Relaxed structures: MgLi2SiS4

The Li and Si atoms of MgLi2SiS4 were arranged in different patterns on the sites that they share. All patterns used one cell of 16 atoms with 6 of these sites, and the atoms and the lattice relaxed.

MgLi2SiS4 (I-42m), relaxed in PBEsol (VASP):
{"group": "I-42m", "cell": {"a": 5.373, "c": 10.924}, "sites": [["Li", "4d", 0, 0.5, 0.25], ["Mg", "2a", 0, 0, 0], ["S", "8i", 0.2235, 0.2235, 0.6188], ["Si", "2b", 0, 0, 0.5]]}

MgLi2SiS4 (C2), relaxed in PBEsol (VASP):
{"group": "C2", "cell": {"a": 7.88, "b": 10.308, "c": 5.572, "beta": 135.0}, "sites": [["Li", "2a", 0, 0.5, 0], ["Li", "2b", 0, 0.2499, 0.5], ["Mg", "2a", 0, 0, 0], ["S", "4c", 0.2199, 0.6333, 0.9476], ["S", "4c", 0.2277, 0.8667, 0.5078], ["Si", "2b", 0, 0.75, 0.5]]}
